Relaxed structures: Cmcm HfGe2(021) on Fm-3m Au(111)

2 cells of HfGe2(021) on 9 of Au(111), with [100] along [2-31]; the film is strained by +3.9% and +0.5% in the plane and −1.0% along its normal. The learned potential PET-MAD placed the film on the substrate, for up to three pairs of terminations. DFT then relaxed up to 6 Å on each side of the interface, with the rest of the substrate held and the rest of the film rigid, and the same atoms of each slab alone.

The interface (45 Au, 32 Ge and 16 Hf atoms), relaxed in r2SCAN+rVV10:
93
Lattice="-1.4537 7.5535 0 -8.722 0 0 0 0 38.4" pbc="T T F"
Au -8.721 1.676 7.378
Au -5.813 1.676 7.378
Au -2.906 1.676 7.378
Au -7.267 4.194 7.378
Au -4.359 4.194 7.378
Au -1.452 4.194 7.378
Au -8.721 6.712 7.378
Au -5.813 6.712 7.378
Au -2.906 6.712 7.378
Au -7.268 2.514 9.806
Au -4.361 2.514 9.806
Au -1.453 2.514 9.806
Au -8.722 5.032 9.806
Au -5.814 5.032 9.806
Au -2.907 5.032 9.806
Au -7.268 7.55 9.806
Au -4.361 7.55 9.806
Au -1.453 7.55 9.806
Au -7.268 0.839 12.177
Au -4.361 0.839 12.177
Au -1.454 0.839 12.177
Au -8.722 3.357 12.177
Au -5.815 3.357 12.177
Au -2.907 3.357 12.177
Au -7.268 5.875 12.177
Au -4.361 5.875 12.177
Au -1.454 5.875 12.177
Au -5.767 1.633 14.452
Au -8.759 1.688 14.507
Au -2.875 1.703 14.55
Au -7.305 4.213 14.525
Au -4.378 4.204 14.536
Au -5.82 6.702 14.543
Au -2.939 6.672 14.498
Au -1.461 4.173 14.643
Au -8.727 6.701 14.559
Au -7.119 2.439 16.695
Au -0.136 0.015 16.774
Au -2.865 0 16.89
Au -4.333 2.51 16.87
Au -5.859 5.104 16.943
Au -5.764 0.027 16.981
Au -8.723 5.03 17.017
Au -2.923 4.999 17.041
Au -1.577 2.501 17.377
Ge -8.276 3.087 18.794
Ge -9.037 6.943 18.801
Ge -4.713 3.944 18.996
Ge -4.023 0.113 19.094
Hf -1.173 0.736 19.732
Hf -1.89 4.456 19.74
Hf -7.025 5.363 19.938
Hf -6.277 1.582 19.958
Ge -3.505 2.205 20.562
Ge -4.202 5.961 20.576
Ge -8.968 2.864 21.201
Ge -9.685 6.643 21.172
Ge -6.487 3.508 21.9
Ge -7.202 7.271 21.914
Ge -2.353 0.464 22.309
Ge -3.07 4.241 22.33
Hf -8.304 1.047 23.061
Hf -9.031 4.829 23.065
Hf -4.614 1.935 23.254
Hf -5.337 5.704 23.26
Ge -1.872 2.521 23.976
Ge -2.599 6.298 23.976
Ge -7.196 3.258 24.375
Ge -7.923 7.035 24.375
Ge -4.084 0.084 25.247
Ge -4.811 3.861 25.247
Ge -0.687 0.817 25.644
Ge -1.414 4.594 25.644
Hf -6.684 1.413 26.322
Hf -7.411 5.189 26.322
Hf -2.974 2.284 26.553
Hf -3.701 6.061 26.553
Ge -8.94 2.877 27.284
Ge -9.667 6.654 27.284
Ge -5.674 3.609 27.728
Ge -6.401 7.386 27.728
Ge -2.557 0.413 28.533
Ge -3.284 4.19 28.533
Ge -7.688 1.167 29.152
Ge -8.415 4.944 29.152
Hf -4.897 1.837 29.642
Hf -5.623 5.614 29.642
Hf -1.356 2.637 29.813
Hf -2.083 6.414 29.813
Ge -7.33 3.176 30.727
Ge -8.057 6.952 30.727
Ge -2.762 0.368 30.997
Ge -3.489 4.145 30.997

The strained slab of Cmcm HfGe2(021) alone (32 Ge and 16 Hf atoms), relaxed in r2SCAN+rVV10:
48
Lattice="-1.4537 7.5535 0 -8.722 0 0 0 0 25.6" pbc="T T F"
Ge -8.492 2.942 6.664
Ge -9.218 6.719 6.664
Ge -3.907 0.149 6.853
Ge -4.633 3.927 6.853
Hf -1.176 0.698 7.767
Hf -1.903 4.474 7.767
Hf -6.369 1.481 7.975
Hf -7.096 5.258 7.975
Ge -3.558 2.167 8.45
Ge -4.285 5.944 8.451
Ge -8.712 2.919 9.096
Ge -9.439 6.696 9.096
Ge -6.327 3.477 9.871
Ge -7.054 7.254 9.871
Ge -2.309 0.437 10.318
Ge -3.036 4.213 10.318
Hf -8.283 1.039 11.052
Hf -9.01 4.816 11.052
Hf -4.57 1.907 11.288
Hf -5.297 5.684 11.288
Ge -1.848 2.502 11.969
Ge -2.575 6.278 11.969
Ge -7.172 3.238 12.368
Ge -7.899 7.015 12.368
Ge -4.06 0.064 13.24
Ge -4.787 3.841 13.24
Ge -0.662 0.797 13.637
Ge -1.389 4.574 13.637
Hf -6.66 1.393 14.315
Hf -7.387 5.17 14.315
Hf -2.95 2.264 14.546
Hf -3.677 6.041 14.546
Ge -8.916 2.857 15.277
Ge -9.643 6.634 15.277
Ge -5.65 3.589 15.721
Ge -6.377 7.366 15.721
Ge -2.533 0.393 16.526
Ge -3.259 4.17 16.526
Ge -7.664 1.147 17.145
Ge -8.391 4.924 17.145
Hf -4.872 1.817 17.634
Hf -5.599 5.594 17.634
Hf -1.331 2.617 17.806
Hf -2.058 6.394 17.806
Ge -7.306 3.156 18.72
Ge -8.033 6.932 18.72
Ge -2.738 0.348 18.99
Ge -3.465 4.125 18.99
